Relaxed structures: I41/a BaAu2O4(110) on Pm-3m BaSnO3(110)

2 cells of BaAu2O4(110) on 4 of BaSnO3(110), with [1-1-1] along [1-11]; the film is strained by +5.0% and −2.0% in the plane and −1.8% along its normal. The learned potential PET-MAD placed the film on the substrate, for up to three pairs of terminations. DFT then relaxed up to 6 Å on each side of the interface, with the rest of the substrate held and the rest of the film rigid, and the same atoms of each slab alone.

The interface (32 Au, 44 Ba, 148 O and 28 Sn atoms), relaxed in r2SCAN+rVV10:
252
Lattice="4.1233 5.8312 0 -12.3698 5.8312 0 0 0 51.84" pbc="T T F"
O -6.184 4.471 6.713
O -2.061 4.471 6.713
O 2.063 4.471 6.713
O -6.184 10.302 6.713
Ba -8.245 5.684 7.721
Ba -4.122 5.684 7.721
Ba 0.001 5.684 7.721
Ba -8.245 11.515 7.721
O -4.122 2.621 7.865
O 0.001 2.621 7.865
O -8.245 8.452 7.865
O -4.122 8.452 7.865
Sn -6.183 2.974 7.962
Sn -2.06 2.974 7.962
Sn 2.063 2.974 7.962
Sn -6.183 8.805 7.962
O -2.061 1.304 9.161
O -10.308 7.136 9.161
O -6.185 7.136 9.161
O -2.061 7.136 9.161
O -6.188 4.23 9.533
O -2.065 4.23 9.533
O 2.058 4.23 9.533
O -6.188 10.061 9.533
O -0.001 0.017 10.792
Ba -4.126 2.889 10.843
Ba -0.003 2.889 10.843
Sn -10.309 5.826 10.796
O -8.247 5.848 10.792
Sn -6.185 5.826 10.796
O -4.124 5.848 10.792
Sn -2.062 5.826 10.796
O -0.001 5.848 10.792
Sn 2.061 5.826 10.796
Ba -8.249 8.72 10.843
Ba -4.126 8.72 10.843
O -2.062 1.458 12.265
O -6.185 4.373 12.265
O -2.062 4.373 12.265
O 2.062 4.373 12.265
O -10.308 7.289 12.265
O -6.185 7.289 12.265
O -2.062 7.289 12.265
O -6.185 10.205 12.265
Ba 0 0 13.723
Sn -6.185 2.916 13.723
O -4.123 2.916 13.723
Sn -2.062 2.916 13.723
O 0 2.916 13.723
Sn 2.062 2.916 13.723
Ba -8.246 5.831 13.723
Ba -4.123 5.831 13.723
Ba 0 5.831 13.723
O -8.246 8.747 13.723
Sn -6.185 8.747 13.723
O -4.123 8.747 13.723
O -2.062 1.458 15.181
O -6.185 4.373 15.181
O -2.062 4.373 15.181
O 2.062 4.373 15.181
O -10.308 7.289 15.181
O -6.185 7.289 15.181
O -2.062 7.289 15.181
O -6.185 10.205 15.181
O 0 0 16.639
Ba -4.123 2.916 16.639
Ba 0 2.916 16.639
Sn -10.308 5.831 16.639
O -8.246 5.831 16.639
Sn -6.185 5.831 16.639
O -4.123 5.831 16.639
Sn -2.062 5.831 16.639
O 0 5.831 16.639
Sn 2.062 5.831 16.639
Ba -8.246 8.747 16.639
Ba -4.123 8.747 16.639
O -2.062 1.458 18.096
O -6.185 4.373 18.096
O -2.062 4.373 18.096
O 2.062 4.373 18.096
O -10.308 7.289 18.096
O -6.185 7.289 18.096
O -2.062 7.289 18.096
O -6.185 10.205 18.096
Ba 0 0 19.554
Sn -6.185 2.916 19.554
O -4.123 2.916 19.554
Sn -2.062 2.916 19.554
O 0 2.916 19.554
Sn 2.062 2.916 19.554
Ba -8.246 5.831 19.554
Ba -4.123 5.831 19.554
Ba 0 5.831 19.554
O -8.246 8.747 19.554
Sn -6.185 8.747 19.554
O -4.123 8.747 19.554
O -2.062 1.458 21.012
O -6.185 4.373 21.012
O -2.062 4.373 21.012
O 2.062 4.373 21.012
O -10.308 7.289 21.012
O -6.185 7.289 21.012
O -2.062 7.289 21.012
O -6.185 10.205 21.012
Ba -4.146 2.904 22.395
Ba -0.002 2.896 22.438
O -12.349 5.852 22.436
O -8.247 5.901 22.447
Ba -8.232 8.748 22.417
Ba -4.109 8.735 22.428
Sn -10.305 5.847 22.502
Sn -6.197 5.818 22.496
O -4.141 5.783 22.469
Sn -2.061 5.835 22.466
Sn 2.07 5.818 22.487
O 0.001 5.868 22.481
O 2.092 4.179 23.676
O -6.114 10.077 23.738
O -6.332 4.326 23.912
O -1.988 4.373 23.881
O -2.219 7.24 23.965
O -1.988 1.266 24.095
O -6.102 7.19 24.087
O -10.284 7.136 24.19
O -4.097 2.672 24.947
Sn -2.094 2.917 25.267
Sn 2.039 3.013 25.289
Sn -6.183 8.843 25.273
O -0.046 2.777 25.36
O -8.209 8.577 25.4
Sn -2.018 8.71 25.387
Ba -4.034 5.826 25.478
Ba -8.067 5.793 25.621
Ba -0.18 5.777 25.596
Ba 4.043 5.82 25.744
O -4.176 8.584 25.685
O -6.141 10.452 26.434
O 1.9 4.55 26.459
O -5.709 4.355 26.702
O -2.443 4.174 26.768
O -1.655 7.551 27.067
Au -4.234 3.188 27.615
O -8.261 5.331 28.176
Au -10.258 5.235 28.303
O -8.076 10.975 28.269
O -2.859 2.019 28.45
Ba -4.033 8.367 28.773
Ba 1.831 5.146 28.995
O -0.135 3.18 29.234
O -6.019 6.508 29.264
O -3.392 5.983 29.437
O -9.706 8.643 29.536
Au -7.898 6.368 29.829
Au 1.06 1.759 29.916
Au -2.014 3.21 29.902
Au -4.968 4.911 29.934
O -10.006 6 30.18
O -0.5 0.588 30.538
O -6.567 3.692 30.462
O -3.892 3.36 30.616
Ba -1.438 6.954 31.006
Ba -7.754 9.792 30.979
O -5.064 8.842 31.323
O -1.353 4.296 31.467
O 1.011 5.895 31.46
O -7.518 7.257 31.576
Au 0.543 4.037 32.127
Au -7.657 4.114 32.11
Au -5.585 7.036 32.129
Au -1.512 1.126 32.151
O 2.456 3.791 32.734
O -3.676 6.759 32.692
O 0.076 2.196 32.837
O -6.097 5.203 32.859
Ba -3.571 4.086 33.205
Ba -9.78 6.965 33.186
O -1.192 7.713 33.582
O -7.377 10.628 33.582
O -2.535 1.632 33.792
O -8.72 4.548 33.792
Au 3.117 4.831 34.326
Au 0.022 6.288 34.325
Au -3.068 7.747 34.326
Au -6.163 9.204 34.325
O -1.546 5.115 34.862
O -7.731 8.03 34.862
O 1.24 4.863 35.067
O -4.945 7.779 35.067
Ba -0.496 2.649 35.453
Ba -6.681 5.565 35.453
O -4.131 4.487 35.837
O -10.316 7.402 35.837
O 3.778 5.82 35.961
O -2.407 8.735 35.961
Au -4.614 2.643 36.553
Au -10.799 5.559 36.553
Au -2.555 5.561 36.557
Au -8.74 8.476 36.557
O -2.701 2.381 37.152
O -8.885 5.296 37.152
O -0.977 6.632 37.276
O -7.162 9.548 37.276
Ba 1.575 5.552 37.659
Ba -4.61 8.467 37.659
O -0.161 3.339 38.041
O -6.346 6.255 38.041
O -3.566 6.006 38.251
O -9.751 8.921 38.251
Au 1.053 1.915 38.785
Au -2.037 3.373 38.786
Au -5.132 4.83 38.785
Au -8.222 6.289 38.786
O -0.515 0.741 39.322
O -6.7 3.657 39.322
O -3.914 3.406 39.526
O -10.099 6.321 39.526
Ba -1.527 7.023 39.913
Ba -7.712 9.938 39.913
O 1.011 5.929 40.282
O -5.174 8.844 40.282
O -1.4 4.349 40.431
O -7.585 7.264 40.431
Au -1.529 1.164 41.021
Au -7.714 4.079 41.021
Au 0.527 4.072 40.963
Au -5.658 6.988 40.963
O 2.461 3.823 41.409
O -3.724 6.739 41.409
O 0.024 2.255 41.771
O -6.16 5.171 41.771
Ba -3.502 4.017 42.222
Ba -9.687 6.933 42.222
O -1.164 7.696 42.511
O -7.349 10.612 42.511
O -2.521 1.545 42.742
O -8.706 4.46 42.742
Au 3.071 4.792 43.087
Au -3.114 7.708 43.087
Au 0.022 6.207 43.256
Au -6.162 9.123 43.256
O 1.192 4.681 43.785
O -4.993 7.597 43.785
O -1.436 4.975 43.956
O -7.621 7.891 43.956
Ba -0.235 2.294 44.456
Ba -6.42 5.21 44.456
O -3.989 4.569 44.869
O -10.174 7.484 44.869
O -2.492 8.091 44.985
O -8.677 11.006 44.985
Au -2.731 6.051 45.104
Au -8.916 8.966 45.104

The strained slab of I41/a BaAu2O4(110) alone (32 Au, 16 Ba and 64 O atoms), relaxed in r2SCAN+rVV10:
112
Lattice="4.1233 5.8312 0 -12.3698 5.8312 0 0 0 30.72" pbc="T T F"
O -2.149 7.815 6.686
O -8.333 10.731 6.685
Au -4.472 2.231 7.024
Au -10.656 5.147 7.024
O -2.606 2.306 7.456
O -8.791 5.222 7.456
Ba 1.774 5.341 7.787
Ba -4.411 8.257 7.788
O -0.11 3.351 8.3
O -6.295 6.267 8.301
O -3.556 6.014 8.728
O -9.741 8.93 8.728
Au 1.09 1.932 9.026
Au -1.978 3.377 8.984
Au -5.095 4.847 9.026
Au -8.163 6.293 8.983
O -0.489 0.719 9.499
O -6.674 3.635 9.499
O -3.864 3.41 9.709
O -10.049 6.326 9.709
Ba -1.529 7.019 10.073
Ba -7.714 9.935 10.073
O 1.062 5.932 10.41
O -5.123 8.847 10.41
O -1.348 4.397 10.583
O -7.532 7.312 10.583
Au -1.514 1.187 11.167
Au -7.699 4.102 11.167
Au 0.556 4.12 11.181
Au -5.628 7.036 11.181
O 2.463 3.85 11.782
O -3.722 6.766 11.782
O 0.05 2.28 11.902
O -6.135 5.195 11.902
Ba -3.579 4.109 12.282
Ba -9.764 7.024 12.282
O -1.191 7.726 12.649
O -7.376 10.641 12.649
O -2.534 1.645 12.859
O -8.719 4.561 12.859
Au 3.118 4.844 13.394
Au 0.024 6.301 13.393
Au -3.067 7.76 13.394
Au -6.162 9.216 13.393
O -1.545 5.128 13.93
O -7.73 8.043 13.93
O 1.241 4.876 14.135
O -4.944 7.792 14.135
Ba -0.495 2.662 14.521
Ba -6.68 5.578 14.521
O -4.13 4.5 14.905
O -10.315 7.415 14.905
O 3.779 5.833 15.029
O -2.406 8.748 15.029
Au -4.613 2.656 15.621
Au -10.797 5.572 15.621
Au -2.554 5.574 15.625
Au -8.739 8.489 15.625
O -2.7 2.394 16.22
O -8.884 5.309 16.22
O -0.976 6.645 16.344
O -7.161 9.561 16.344
Ba 1.576 5.565 16.727
Ba -4.609 8.48 16.727
O -0.16 3.352 17.109
O -6.345 6.268 17.109
O -3.565 6.019 17.319
O -9.75 8.934 17.319
Au 1.054 1.927 17.853
Au -2.036 3.386 17.853
Au -5.131 4.843 17.853
Au -8.221 6.302 17.853
O -0.514 0.754 18.39
O -6.699 3.67 18.39
O -3.913 3.419 18.594
O -10.098 6.334 18.594
Ba -1.526 7.036 18.981
Ba -7.711 9.951 18.981
O 1.012 5.942 19.349
O -5.173 8.857 19.349
O -1.399 4.362 19.499
O -7.584 7.277 19.499
Au 0.528 4.085 20.031
Au -5.657 7.001 20.031
Au -1.528 1.177 20.089
Au -7.713 4.092 20.089
O 2.462 3.836 20.477
O -3.723 6.752 20.477
O 0.026 2.268 20.839
O -6.159 5.184 20.839
Ba -3.501 4.03 21.29
Ba -9.686 6.946 21.29
O -1.163 7.709 21.579
O -7.348 10.625 21.579
O -2.52 1.558 21.81
O -8.705 4.473 21.81
Au 3.072 4.805 22.154
Au -3.113 7.721 22.154
Au 0.023 6.22 22.324
Au -6.161 9.136 22.324
O 1.193 4.694 22.852
O -4.992 7.61 22.852
O -1.435 4.988 23.024
O -7.62 7.904 23.024
Ba -0.234 2.307 23.523
Ba -6.419 5.223 23.523
O -3.988 4.582 23.937
O -10.172 7.497 23.937
O -2.491 8.104 24.053
O -8.676 11.019 24.053
Au -2.73 6.064 24.172
Au -8.915 8.979 24.172
